Relaxed structures from a DFT study of a regular O atom near the interface of amorphous Al2O3 on amorphous InGa3Zn2O8

They can include metastable forms and reference structures, such as a clean host or a free molecule. Learned potentials proposed many of the starting structures, and made any amorphous part.

A reaction's end (Al52Ga30HIn10O158Zn20, charge +1), relaxed in r2SCAN:
271
Lattice="11 0 0 0 11 0 0 0 25.3497" pbc="T T T"
Ga 8.373 3.848 0.234
O 7.875 9.378 0.179
O 0.243 9.908 0.277
In 2.508 3.89 0.424
Zn 7.525 0.305 0.733
Zn 3.601 0.646 0.672
O 5.933 7.096 0.753
Ga 5.524 5.091 0.879
Ga 9.561 9.083 0.926
O 3.692 5.498 1.118
Ga 3.172 7.309 1.134
O 5.769 3.123 1.178
O 8.904 5.417 1.199
In 10.897 6.155 1.182
O 1.374 7.73 1.254
O 9 2.781 1.628
O 2.971 2.271 1.663
Zn 10.952 2.867 1.716
O 3.242 10.07 1.717
O 0.334 0.959 1.771
Zn 1.372 9.922 1.919
O 6.237 0.339 2.203
O 8.93 10.53 2.157
O 0.789 4.502 2.32
O 9.826 7.772 2.31
Ga 5.99 2.086 2.642
Ga 5.776 7.283 2.594
O 5.98 5.422 2.73
O 4.043 7.833 2.739
Zn 8.361 6.373 2.872
Ga 10.206 0.399 3.174
O 7.286 7.977 3.241
Zn 8.684 3.629 3.293
Ga 3.817 9.759 3.435
Ga 2.819 2.006 3.454
In 7.229 10.011 3.535
O 0.322 9.869 3.618
O 4.612 2.6 3.869
Zn 4.722 4.691 3.942
Ga 10.679 8.106 3.918
O 7.228 2.446 3.972
O 0.925 6.761 4
O 2.839 0.316 4.08
Ga 1.279 4.857 4.069
O 9.961 1.891 4.287
O 8.724 5.178 4.361
O 5.355 9.854 4.45
O 1.764 2.992 4.549
H 4.478 7.285 4.492
O 3.076 5.304 4.829
O 8.628 10.704 4.952
O 2.939 8.909 5.085
Zn 1.584 10.387 5.123
O 5.1 7.272 5.242
Ga 8.268 1.534 5.25
Zn 2.272 7.123 5.362
Ga 5.465 2.474 5.562
O 5.863 4.296 5.632
O 9.939 8.012 5.577
O 0.497 4.715 5.823
Zn 10.664 2.943 5.867
Ga 4.628 8.98 6.027
O 6.622 1.179 6.174
In 7.77 4.975 6.254
O 8.737 2.861 6.54
In 2.409 3.853 6.545
Zn 4.758 5.838 6.461
Zn 10.627 6.348 6.495
O 4.027 2.463 6.746
In 9.059 9.552 6.701
O 0.511 10.324 6.669
O 4.506 10.524 7.073
O 1.414 7.136 7.17
O 6.996 9.168 7.162
O 0.925 2.463 7.437
O 9.167 5.736 7.506
Ga 6.302 10.844 7.475
O 6.271 6.036 7.666
Ga 0.838 8.77 7.719
Zn 1.471 0.588 7.775
O 3.559 5.125 7.786
O 4.178 8.098 7.838
O 8.771 0.193 8.141
O 10.111 8.697 8.379
Ga 4.41 1.934 8.458
In 8.017 2.23 8.518
Ga 3.825 9.823 8.747
O 6.101 1.218 8.755
Zn 2.912 6.735 8.764
In 6.158 7.85 8.797
O 3.102 0.768 8.92
O 1.971 9.554 8.877
Ga 5.439 4.848 8.982
O 7.117 4.028 9.079
Ga 0.354 2.757 9.211
Zn 8.767 5.139 9.283
O 9.638 3.238 9.548
O 5.508 9.754 9.624
O 0.216 0.894 9.704
O 4.478 3.322 9.662
O 1.592 3.975 9.826
Ga 9.548 10.988 9.849
Ga 9.503 7.914 9.912
O 4.84 6.324 9.987
O 7.771 7.357 9.979
Zn 1.863 0.069 10.383
O 10.028 6.235 10.409
O 2.008 6.971 10.543
Zn 6.284 0.277 10.605
O 8.184 1.056 10.6
Ga 3.063 3.365 10.828
O 9.822 9.49 10.955
In 0.721 5.401 11.207
O 3.013 9.812 11.249
O 2.435 1.76 11.498
In 9.162 2.63 11.703
Zn 7.894 6.337 11.742
Ga 4.492 6.357 11.804
Ga 2.2 8.302 11.845
O 3.535 4.69 12.043
O 5.296 1.055 12.073
O 0.007 3.542 12.085
O 8.198 4.479 12.137
O 6.122 6.91 12.426
Zn 3.663 0.174 12.502
O 10.284 1.044 12.791
Ga 1.054 1.558 12.772
Ga 9.883 9.142 12.835
O 3.499 7.489 12.933
O 8.535 7.871 12.949
O 0.651 8.354 12.967
O 0.679 5.67 13.295
Ga 6.19 1.884 13.412
O 1.959 0.044 13.457
Ga 6.78 8.262 13.546
O 8.037 2.128 13.625
O 5.991 3.696 13.666
Zn 4.102 4.121 13.768
Al 7.833 4.114 13.83
O 6.596 10.058 13.764
Al 0.182 4.086 13.871
O 1.398 2.791 14.028
Al 0.734 7.099 14.266
O 9.734 10.036 14.437
Ga 9.457 0.949 14.576
O 9.546 4.045 14.588
O 7.515 5.628 14.79
Al 3.771 7.525 14.781
O 4.222 5.725 14.985
O 5.539 1.377 15.12
O 5.788 7.635 15.08
O 3.417 9.323 15.063
Al 2.042 10.485 15.105
O 2.127 6.852 15.26
O 10.367 7.301 15.325
Al 6.504 10.859 15.306
O 3.329 3.451 15.515
Al 5.892 5.811 15.614
Al 8.808 6.507 15.718
Al 1.534 2.526 15.803
O 0.863 4.322 15.829
Al 2.563 5.167 15.845
O 8.095 0.386 15.908
O 10.578 1.922 15.862
O 2.347 0.958 16.02
Al 9.989 9.011 15.951
O 0.732 9.662 16.014
O 8.3 8.228 16.073
Al 4.836 2.717 16.164
Al 9.857 3.578 16.37
O 5.861 4.149 16.472
O 5.787 9.822 16.511
Al 6.633 8.229 16.732
Al 4.12 9.372 16.71
O 8.162 2.893 16.949
O 9.056 5.204 16.93
O 4.126 7.664 17.014
O 6.742 6.391 17.175
Al 7.38 4.447 17.355
Al 8.056 1.23 17.469
O 2.662 5.323 17.594
O 2.984 10.209 17.642
O 4.399 1.964 17.657
O 1.647 2.587 17.745
Al 1.229 9.636 17.743
Al 2.779 1.037 17.894
Al 2.96 6.994 18.149
O 10.278 9.135 18.075
O 10.427 3.488 18.176
O 1.495 7.975 18.227
O 6.629 0.639 18.328
Al 1.3 4.35 18.345
O 9.462 0.835 18.471
Al 0.028 1.818 18.513
O 6.946 8.562 18.457
O 1.007 0.226 18.555
O 0.229 5.745 18.599
Al 9.564 5.076 18.939
Al 7.346 6.859 18.928
Al 10.855 7.455 18.949
O 7.603 4.8 19.078
O 9.096 6.886 19.08
Al 5.228 1.581 19.204
Al 9.554 10.261 19.325
Al 6.475 10.085 19.367
O 3.485 0.957 19.663
O 4.835 9.359 19.683
O 3.554 6.814 19.785
O 6.048 2.935 20.127
O 1.999 4.242 20.067
O 6.066 6.466 20.103
O 0.586 1.903 20.224
O 8.058 10.092 20.218
Al 1.108 0.153 20.45
Al 6.255 4.72 20.514
O 5.803 0.484 20.621
O 2.227 9.739 20.601
O 9.881 4.696 20.659
O 0.292 7.508 20.674
Al 5.005 7.844 20.674
O 10.557 10.327 20.742
Al 3.892 10.504 20.67
Al 3.043 5.502 20.823
Al 1.416 3.019 21.24
O 4.477 4.636 21.422
Al 6.654 1.84 21.473
Al 0.145 5.82 21.504
Al 1.834 8.145 21.54
O 6.344 8.588 21.663
O 1.887 6.23 21.93
O 3.686 8.136 21.945
Al 7.715 9.57 21.878
O 8.338 2.33 21.976
O 7.29 4.868 22.02
Al 8.981 4.196 22.137
O 1.115 0.414 22.252
O 2.793 2.45 22.264
O 0.491 3.94 22.386
O 4.011 10.912 22.486
Al 10.737 10.186 22.562
Al 4.224 3.409 22.676
O 9.216 9.063 22.686
O 5.709 2.458 22.846
O 9.909 6.014 22.758
O 7.195 0.069 22.867
Al 2.581 0.816 23.045
O 0.917 8.837 23.047
Al 6.677 5.734 23.442
Al 8.519 1.324 23.455
Al 9.367 7.472 23.49
Al 5.466 10.746 23.523
O 5.108 6.371 23.59
Al 4.246 7.857 23.566
O 10.044 0.482 23.853
O 9.326 3.771 23.949
O 7.702 7.092 23.954
Al 0.091 3.964 24.06
O 5.425 9.101 24.194
O 4.12 3.495 24.444
O 2.14 0.552 24.699
Al 5.774 2.546 24.746
O 2.912 7.979 24.725
O 6.718 4.516 24.802
Al 1.09 8.41 24.803
O 5.173 0.827 24.89
O 7.596 1.888 24.874
O 0.977 5.165 24.986
O 10.322 7.7 24.973
Al 6.726 8.176 24.965
O 0.551 2.604 25.105
Al 0.42 0.764 25.205

A reaction's end (Al52Ga30HIn10O158Zn20, charge +1), relaxed in r2SCAN:
271
Lattice="11 0 0 0 11 0 0 0 25.3497" pbc="T T T"
Ga 8.361 3.939 0.239
O 7.781 9.393 0.305
O 0.305 9.933 0.341
In 2.493 3.886 0.379
Zn 7.147 0.253 0.598
Zn 3.572 0.725 0.582
O 5.548 7.188 0.754
Ga 5.524 5.226 0.994
Ga 3.409 7.278 0.966
Ga 9.565 9.155 0.952
O 3.662 5.424 1.125
O 8.925 5.521 1.139
O 5.774 3.181 1.195
In 10.955 6.225 1.214
O 1.52 7.736 1.213
O 8.992 2.884 1.621
O 3.396 10.106 1.642
O 2.998 2.29 1.651
Zn 10.927 2.924 1.682
O 0.367 1.048 1.77
Zn 1.549 9.68 1.931
O 8.973 10.585 2.195
O 0.763 4.531 2.33
O 9.884 7.839 2.337
O 6.023 0.336 2.36
Ga 6.012 2.192 2.662
O 5.957 5.491 2.836
Zn 8.335 6.388 2.798
O 3.936 7.711 2.764
O 7.265 7.964 3.04
Ga 4.374 10.44 3.126
Ga 10.323 0.42 3.164
Zn 8.737 3.668 3.317
Ga 2.809 2.079 3.437
Ga 5.636 7.282 3.401
H 3.334 7.983 3.499
In 7.413 9.943 3.506
O 0.455 9.886 3.596
O 7.295 2.454 3.919
O 4.619 2.649 3.881
Zn 4.703 4.696 4.022
O 0.952 6.757 4.017
Ga 10.745 8.132 3.951
O 3.09 0.393 4.081
Ga 1.244 4.848 4.079
O 9.977 1.883 4.297
O 8.71 5.235 4.347
O 5.477 9.62 4.309
O 1.716 2.961 4.55
O 3.039 5.232 4.873
O 2.963 8.692 5.048
Zn 1.847 10.263 5.025
O 8.674 10.689 4.99
Ga 8.269 1.518 5.222
O 5.336 7.165 5.236
Zn 2.266 6.987 5.487
Ga 5.416 2.456 5.597
O 9.994 8.041 5.604
O 5.868 4.245 5.688
O 0.467 4.701 5.828
Zn 10.649 2.922 5.888
Ga 4.629 8.792 5.886
O 6.567 1.095 6.027
In 7.769 4.969 6.241
O 8.695 2.837 6.53
Zn 4.797 5.874 6.517
Zn 10.616 6.346 6.525
In 2.396 3.859 6.57
O 0.744 10.289 6.607
In 9.112 9.568 6.742
O 3.975 2.402 6.756
O 4.498 10.373 6.913
O 7.083 9.168 7.206
O 1.393 7.064 7.251
O 0.927 2.466 7.446
Ga 6.253 10.792 7.352
O 9.159 5.711 7.514
Zn 1.56 0.63 7.671
O 6.324 5.958 7.729
Ga 0.912 8.762 7.711
O 3.578 5.099 7.789
O 4.232 7.978 7.779
O 8.923 0.233 8.123
O 10.185 8.727 8.394
Ga 4.42 1.908 8.47
In 8.05 2.191 8.531
O 6.116 1.164 8.65
Ga 3.855 9.729 8.624
O 3.144 0.673 8.848
Zn 2.936 6.69 8.811
In 6.202 7.819 8.782
O 2.059 9.394 8.945
Ga 5.5 4.806 9.042
Ga 0.394 2.714 9.246
O 7.157 3.964 9.188
Zn 8.799 5.1 9.296
O 9.676 3.202 9.554
O 5.49 9.719 9.565
O 0.284 0.863 9.731
O 4.502 3.278 9.674
O 1.625 3.952 9.832
Ga 9.55 7.907 9.904
Ga 9.609 10.977 9.857
O 4.865 6.289 10.004
O 7.809 7.376 9.989
Zn 1.926 10.99 10.339
O 10.071 6.221 10.376
Zn 6.28 0.233 10.555
O 8.191 1.022 10.573
O 2.066 6.921 10.602
Ga 3.085 3.346 10.848
O 9.855 9.476 10.963
In 0.74 5.379 11.215
O 3.033 9.793 11.316
O 2.458 1.732 11.484
In 9.159 2.616 11.697
Zn 7.899 6.342 11.741
Ga 4.488 6.353 11.817
Ga 2.216 8.286 11.879
O 5.319 1.033 12.04
O 0.015 3.525 12.079
O 8.224 4.485 12.138
O 3.551 4.672 12.055
O 6.127 6.912 12.422
Zn 3.674 0.174 12.519
O 10.286 1.037 12.785
Ga 1.063 1.545 12.755
Ga 9.893 9.133 12.841
O 3.511 7.471 12.967
O 8.54 7.866 12.958
O 0.656 8.34 12.984
O 0.672 5.656 13.304
Ga 6.195 1.873 13.388
O 1.962 0.052 13.474
Ga 6.78 8.258 13.547
O 8.04 2.119 13.611
O 6.001 3.687 13.649
Zn 4.116 4.118 13.782
Al 7.837 4.112 13.825
O 6.593 10.054 13.764
Al 0.179 4.069 13.87
O 1.391 2.774 14.028
Al 0.731 7.083 14.278
O 9.736 10.034 14.44
Ga 9.46 0.945 14.573
O 9.544 4.029 14.59
O 7.516 5.626 14.787
Al 3.771 7.522 14.812
O 4.224 5.719 15.002
O 5.534 1.376 15.102
O 5.79 7.633 15.086
O 3.411 9.325 15.078
Al 2.038 10.486 15.116
O 2.123 6.841 15.273
O 10.365 7.298 15.335
Al 6.499 10.859 15.301
O 3.328 3.444 15.515
Al 5.897 5.808 15.617
Al 8.804 6.509 15.722
Al 1.529 2.518 15.805
O 0.86 4.311 15.833
Al 2.562 5.157 15.848
O 8.089 0.388 15.904
O 10.575 1.917 15.875
O 2.348 0.957 16.034
Al 9.989 9.011 15.954
O 0.727 9.666 16.028
O 8.298 8.23 16.079
Al 4.837 2.71 16.163
Al 9.853 3.578 16.373
O 5.865 4.141 16.467
O 5.782 9.826 16.511
Al 6.629 8.232 16.731
Al 4.114 9.381 16.723
O 9.05 5.202 16.93
O 8.161 2.89 16.956
O 4.115 7.667 17.01
O 6.737 6.39 17.177
Al 7.378 4.443 17.36
Al 8.05 1.227 17.468
O 2.654 5.321 17.596
O 4.404 1.966 17.661
O 2.977 10.214 17.658
O 1.641 2.59 17.751
Al 1.223 9.643 17.758
Al 2.779 1.045 17.904
Al 2.949 6.993 18.144
O 10.273 9.139 18.086
O 10.419 3.496 18.183
O 1.491 7.981 18.239
O 6.625 0.64 18.333
Al 1.286 4.356 18.341
O 9.451 0.834 18.475
Al 0.016 1.823 18.506
O 6.933 8.563 18.458
O 0.992 0.235 18.566
O 0.218 5.754 18.599
Al 9.556 5.086 18.945
Al 7.339 6.861 18.926
Al 10.844 7.463 18.95
O 7.598 4.804 19.084
O 9.086 6.894 19.075
Al 5.23 1.584 19.214
Al 9.537 10.261 19.33
Al 6.467 10.088 19.369
O 3.493 0.966 19.668
O 4.821 9.374 19.662
O 3.558 6.81 19.774
O 6.06 2.936 20.139
O 1.978 4.26 20.064
O 6.066 6.474 20.107
O 0.554 1.922 20.225
O 8.045 10.084 20.224
Al 1.062 0.174 20.457
Al 6.243 4.728 20.525
O 5.812 0.486 20.633
Al 4.994 7.853 20.644
O 2.19 9.772 20.597
O 9.859 4.735 20.679
O 0.263 7.534 20.68
Al 3.866 10.498 20.665
Al 3.027 5.512 20.82
O 10.521 10.337 20.761
Al 1.377 3.053 21.232
O 4.459 4.621 21.397
Al 6.671 1.839 21.478
Al 0.114 5.865 21.532
Al 1.808 8.175 21.535
O 6.314 8.611 21.662
O 1.876 6.266 21.922
O 3.667 8.209 21.887
Al 7.697 9.579 21.888
O 8.345 2.349 21.996
O 7.272 4.889 22.045
Al 8.957 4.213 22.146
O 2.761 2.465 22.232
O 1.067 0.438 22.255
O 0.475 3.985 22.391
O 3.993 10.954 22.488
Al 4.214 3.388 22.645
Al 10.705 10.199 22.582
O 9.18 9.074 22.728
O 5.707 2.45 22.848
O 9.875 6.059 22.795
O 7.204 0.097 22.873
Al 2.543 0.844 23.009
O 0.9 8.866 23.047
Al 8.528 1.366 23.497
Al 6.648 5.779 23.455
O 5.072 6.398 23.462
Al 4.272 7.914 23.485
Al 5.468 10.782 23.483
Al 9.313 7.496 23.565
O 10.035 0.485 23.903
O 9.309 3.785 23.956
Al 0.072 4.004 24.065
O 7.645 7.125 24.077
O 5.43 9.147 24.174
O 4.094 3.432 24.414
O 2.933 8.013 24.633
O 2.136 0.58 24.669
Al 5.785 2.627 24.75
O 6.676 4.585 24.84
Al 1.119 8.435 24.793
O 5.277 0.815 24.942
O 7.575 1.927 24.897
O 0.956 5.202 24.991
O 10.318 7.771 25.009
O 0.572 2.635 25.084
Al 6.61 8.18 25.096
Al 0.433 0.778 25.246

A reaction's end (Al52Ga30HIn10O158Zn20, charge +1), relaxed in r2SCAN:
271
Lattice="11 0 0 0 11 0 0 0 25.3497" pbc="T T T"
Ga 8.368 3.924 0.255
O 7.802 9.38 0.308
O 0.307 9.93 0.335
In 2.494 3.915 0.405
Zn 7.181 0.24 0.567
Zn 3.571 0.773 0.556
O 5.638 7.212 0.852
Ga 5.535 5.233 0.971
Ga 3.378 7.323 1.035
Ga 9.581 9.132 0.966
O 3.682 5.462 1.112
O 5.788 3.155 1.204
O 8.931 5.499 1.159
In 10.951 6.213 1.246
O 1.486 7.743 1.218
O 8.982 2.848 1.63
O 3.423 10.119 1.563
O 3.007 2.313 1.659
Zn 10.919 2.896 1.676
O 0.381 1.025 1.771
Zn 1.578 9.705 1.92
O 8.984 10.562 2.199
O 6.061 0.301 2.309
O 0.777 4.485 2.323
O 9.873 7.822 2.364
Ga 6.058 2.148 2.654
O 5.994 5.469 2.807
Zn 8.313 6.345 2.825
O 3.841 7.765 2.809
Ga 4.418 10.454 3.033
Ga 10.334 0.39 3.159
Ga 5.578 7.289 3.231
O 7.27 7.922 3.177
Ga 2.821 2.058 3.441
Zn 8.752 3.59 3.352
In 7.418 9.922 3.502
O 0.48 9.857 3.596
O 7.311 2.363 3.949
O 4.658 2.531 3.895
O 0.993 6.713 3.926
O 3.048 0.324 3.99
Zn 4.825 4.569 3.984
Ga 10.784 8.095 3.962
Ga 1.234 4.785 4.082
O 9.979 1.832 4.308
O 8.729 5.173 4.348
H 3.331 8.988 4.34
O 5.463 9.685 4.314
Zn 2.861 7.004 4.389
O 1.691 2.875 4.57
O 3.096 5.089 4.707
O 8.678 10.631 5
O 5.114 7.174 5.117
Zn 1.757 10.416 5.068
O 2.976 8.818 5.228
Ga 8.292 1.458 5.282
Ga 5.46 2.389 5.627
O 10.059 7.99 5.624
O 5.912 4.196 5.676
O 0.503 4.67 5.821
Zn 10.705 2.866 5.873
Ga 4.893 8.841 6.018
O 6.634 1.094 6.166
In 7.81 4.949 6.254
Zn 4.806 5.864 6.441
O 8.764 2.805 6.555
In 2.422 3.878 6.554
Zn 10.751 6.31 6.59
O 0.678 10.331 6.611
O 3.982 2.411 6.742
In 8.981 9.414 6.697
O 6.892 9.046 7.017
O 4.573 10.454 6.963
O 0.953 2.471 7.448
O 1.345 7.067 7.416
O 9.189 5.75 7.5
Ga 6.353 10.783 7.569
Zn 1.531 0.614 7.725
O 6.314 5.989 7.657
Ga 0.867 8.773 7.683
O 3.627 5.106 7.76
O 4.246 8.032 7.809
O 8.559 0.082 8.113
O 10.122 8.865 8.425
Ga 4.394 1.935 8.466
In 8.009 2.229 8.528
Ga 3.85 9.785 8.607
O 6.087 1.261 8.743
Zn 2.85 6.73 8.703
In 6.158 7.778 8.823
O 3.134 0.706 8.881
O 2.03 9.476 8.887
Ga 5.44 4.82 8.968
O 7.129 4.021 9.125
Ga 0.359 2.726 9.218
Zn 8.784 5.139 9.278
O 9.646 3.222 9.54
O 5.596 9.801 9.47
O 0.195 0.832 9.623
O 4.462 3.311 9.67
O 1.595 3.954 9.819
Ga 9.528 10.909 9.769
Ga 9.55 7.912 9.902
O 4.883 6.296 9.985
O 7.813 7.349 9.963
Zn 1.866 10.995 10.323
O 10.093 6.238 10.357
Zn 6.284 0.308 10.585
O 8.207 1.037 10.556
O 2.125 6.919 10.618
Ga 3.051 3.347 10.838
O 9.812 9.476 10.97
In 0.755 5.398 11.205
O 3.024 9.803 11.278
O 2.401 1.726 11.457
In 9.16 2.618 11.687
Zn 7.856 6.34 11.738
Ga 4.437 6.364 11.781
Ga 2.21 8.301 11.876
O 3.518 4.674 12.049
O 5.291 1.06 12.058
O 0.004 3.541 12.071
O 8.209 4.488 12.129
O 6.086 6.936 12.395
Zn 3.65 0.182 12.494
O 10.275 1.051 12.797
Ga 1.049 1.547 12.766
Ga 9.866 9.129 12.84
O 3.499 7.487 12.971
O 8.513 7.861 12.958
O 0.642 8.349 12.973
O 0.673 5.664 13.299
Ga 6.18 1.891 13.404
O 1.955 0.05 13.468
Ga 6.752 8.263 13.535
O 8.027 2.129 13.607
O 5.989 3.703 13.659
Zn 4.103 4.137 13.775
Al 7.831 4.118 13.819
O 6.578 10.061 13.76
Al 0.169 4.078 13.855
O 1.385 2.786 14.025
Al 0.728 7.092 14.269
O 9.724 10.037 14.437
Ga 9.45 0.952 14.574
O 9.539 4.039 14.585
O 7.508 5.631 14.784
Al 3.762 7.528 14.809
O 4.214 5.726 15.004
O 5.527 1.384 15.112
O 5.782 7.637 15.084
O 3.405 9.33 15.08
Al 2.033 10.491 15.114
O 2.114 6.849 15.275
O 10.358 7.305 15.323
Al 6.49 10.864 15.299
O 3.318 3.452 15.515
Al 5.889 5.812 15.616
Al 8.798 6.514 15.713
Al 1.522 2.527 15.803
O 0.85 4.317 15.839
Al 2.551 5.165 15.849
O 8.081 0.395 15.902
O 10.569 1.923 15.873
Al 9.982 9.015 15.948
O 2.34 0.964 16.03
O 0.72 9.673 16.024
O 8.295 8.234 16.081
Al 4.827 2.722 16.164
Al 9.855 3.589 16.37
O 5.858 4.149 16.472
O 5.777 9.83 16.511
Al 6.625 8.236 16.729
Al 4.11 9.385 16.723
O 9.046 5.211 16.927
O 8.159 2.899 16.954
O 4.113 7.673 17.015
O 6.731 6.396 17.176
Al 7.375 4.451 17.358
Al 8.046 1.235 17.466
O 2.65 5.327 17.598
O 4.396 1.975 17.662
O 2.973 10.22 17.657
O 1.635 2.594 17.752
Al 1.217 9.647 17.753
Al 2.773 1.05 17.902
Al 2.946 6.998 18.147
O 10.27 9.143 18.086
O 10.415 3.502 18.185
O 1.487 7.986 18.238
O 6.621 0.649 18.333
Al 1.283 4.36 18.343
O 9.447 0.838 18.475
Al 0.012 1.828 18.509
O 6.93 8.57 18.456
O 0.989 0.236 18.566
O 0.215 5.759 18.601
Al 9.553 5.09 18.947
Al 7.336 6.867 18.924
Al 10.842 7.468 18.952
O 7.595 4.811 19.084
O 9.083 6.899 19.08
Al 5.225 1.594 19.213
Al 9.535 10.264 19.33
Al 6.467 10.097 19.367
O 3.488 0.971 19.667
O 4.824 9.378 19.675
O 3.552 6.817 19.779
O 6.048 2.949 20.139
O 1.978 4.262 20.067
O 6.062 6.481 20.109
O 0.555 1.922 20.227
O 8.042 10.085 20.226
Al 1.066 0.17 20.455
Al 6.244 4.737 20.528
O 5.809 0.498 20.633
O 2.199 9.768 20.604
O 9.86 4.736 20.679
O 0.268 7.534 20.681
Al 4.993 7.857 20.655
Al 3.869 10.51 20.665
Al 3.024 5.516 20.825
O 10.524 10.334 20.758
Al 1.376 3.053 21.235
O 4.46 4.644 21.422
Al 6.664 1.854 21.478
Al 0.114 5.866 21.53
Al 1.813 8.17 21.542
O 6.315 8.607 21.676
O 1.871 6.26 21.929
O 3.673 8.182 21.912
Al 7.7 9.575 21.89
O 8.341 2.354 21.992
O 7.272 4.896 22.048
O 2.766 2.469 22.233
Al 8.963 4.221 22.153
O 1.073 0.433 22.25
O 0.469 3.979 22.397
O 3.997 10.948 22.488
Al 10.71 10.194 22.581
Al 4.211 3.4 22.661
O 9.185 9.068 22.725
O 9.874 6.056 22.792
O 7.205 0.09 22.875
O 5.709 2.468 22.85
Al 2.547 0.845 23.004
O 0.903 8.858 23.053
Al 8.532 1.363 23.485
Al 6.657 5.773 23.466
Al 4.267 7.907 23.518
Al 5.47 10.768 23.485
O 5.085 6.399 23.557
Al 9.32 7.493 23.567
O 10.037 0.481 23.892
O 9.307 3.789 23.962
Al 0.072 3.999 24.074
O 7.656 7.118 24.077
O 5.437 9.139 24.19
O 4.093 3.432 24.432
O 2.132 0.589 24.659
O 2.935 8.017 24.668
Al 5.791 2.621 24.753
O 6.683 4.573 24.848
Al 1.114 8.426 24.803
O 5.282 0.817 24.927
O 7.585 1.92 24.889
O 0.95 5.201 25.003
O 10.315 7.76 25.016
O 0.559 2.626 25.089
Al 6.629 8.173 25.1
Al 0.431 0.77 25.239
